Relaxed crystal structures

Lu2MoO6 (P2/c), relaxed in r2SCAN+U:
{"group": "P2/c", "cell": {"a": 7.524, "b": 5.245, "c": 11.197, "beta": 104.83}, "sites": [["Mo", "4g", 0.282, 0.2539, 0.3889], ["Lu", "2e", 0, 0.7368, 0.25], ["Lu", "2f", 0.5, 0.6819, 0.25], ["Lu", "4g", 0.1995, 0.1862, 0.0791], ["O", "4g", 0.1498, 0.5245, 0.4302], ["O", "4g", 0.513, 0.3573, 0.3886], ["O", "4g", 0.2898, -0.0121, 0.2702], ["O", "4g", 0.3681, 0.1507, 0.5509], ["O", "4g", 0.0614, 0.0332, 0.3968], ["O", "4g", 0.2148, 0.4707, 0.2253]]}

Lu5Mo2O12 (C2), relaxed in r2SCAN+U:
{"group": "C2", "cell": {"a": 12.033, "b": 5.678, "c": 7.358, "beta": 108}, "sites": [["Lu", "2a", 0, 0, 0], ["Lu", "4c", 0.1859, 0.4955, 0.3193], ["Lu", "4c", 0.1965, 0.4995, 0.862], ["Mo", "2b", 0, 0.2049, 0.5], ["Mo", "2b", 0, 0.7614, 0.5], ["O", "4c", 0.0001, 0.4869, 0.6877], ["O", "4c", 0.0025, 0.9851, 0.2945], ["O", "4c", 0.1524, 0.2497, 0.0705], ["O", "4c", 0.1553, 0.7449, 0.0748], ["O", "4c", 0.1619, 0.2505, 0.5858], ["O", "4c", 0.1711, 0.7326, 0.5872]]}

LuMoO3 (Pnma), relaxed in r2SCAN+U:
{"group": "Pbnm", "cell": {"a": 5.374, "b": 5.735, "c": 7.805}, "sites": [["Lu", "4c", 0.9786, 0.0673, 0.25], ["Mo", "4b", 0.5, 0, 0], ["O", "4c", 0.1458, 0.4281, 0.25], ["O", "8d", 0.6805, 0.3119, 0.0708]]}

SmMoO3 (Pnma), relaxed in r2SCAN+U:
{"group": "Pbnm", "cell": {"a": 5.503, "b": 5.865, "c": 7.941}, "sites": [["Sm", "4c", 0.9798, 0.0663, 0.25], ["Mo", "4b", 0.5, 0, 0], ["O", "4c", 0.1244, 0.4466, 0.25], ["O", "8d", 0.6885, 0.3045, 0.0615]]}

Hf2MoO6 (Pbcn), relaxed in r2SCAN+U:
{"group": "Pbcn", "cell": {"a": 14.43, "b": 5.704, "c": 5.272}, "sites": [["Mo", "4c", 0, 0.1584, 0.25], ["Hf", "8d", 0.1655, 0.3264, 0.7329], ["O", "8d", 0.0903, 0.383, 0.4013], ["O", "8d", 0.0735, 0.1107, 0.9083], ["O", "8d", 0.2584, 0.1088, 0.5598]]}

LuMo2O6 (Pna21), relaxed in r2SCAN+U:
{"group": "Pna2_1", "cell": {"a": 11.116, "b": 5.154, "c": 7.398}, "sites": [["Lu", "4a", 0.4524, 0.0438, 0.25], ["Mo", "4a", 0.3577, 0.5673, 0.5112], ["Mo", "4a", 0.3623, 0.5507, 1.0031], ["O", "4a", 0.2932, 0.8903, 0.4266], ["O", "4a", 0.2887, 0.9013, 0.0744], ["O", "4a", 0.5218, 0.7602, 0.4591], ["O", "4a", 0.5245, 0.731, 0.0483], ["O", "4a", 0.6125, 0.3156, 0.2522], ["O", "4a", 0.3567, 0.4307, 0.2546]]}

Sc2MoO6 (P2/c), relaxed in r2SCAN+U:
{"group": "P2/c", "cell": {"a": 7.329, "b": 5.07, "c": 10.866, "beta": 105.13}, "sites": [["Mo", "4g", 0.2807, 0.2583, 0.3878], ["Sc", "2e", 0, 0.7398, 0.25], ["Sc", "2f", 0.5, 0.6852, 0.25], ["Sc", "4g", 0.2009, 0.1783, 0.0814], ["O", "4g", 0.1547, 0.5457, 0.4309], ["O", "4g", 0.5171, 0.3612, 0.3834], ["O", "4g", 0.289, -0.0237, 0.2674], ["O", "4g", 0.3706, 0.1487, 0.5541], ["O", "4g", 0.0553, 0.0369, 0.3953], ["O", "4g", 0.203, 0.4668, 0.2192]]}

LuMoO4 (C2/c), relaxed in r2SCAN+U:
{"group": "I2/a", "cell": {"a": 5.189, "b": 10.843, "c": 5.028, "beta": 95.2}, "sites": [["Lu", "4e", 0.25, 0.1183, 0], ["Mo", "4e", 0.25, 0.6482, 0], ["O", "8f", 0.0042, 0.7164, 0.217], ["O", "8f", 0.9008, 0.4576, 0.258]]}
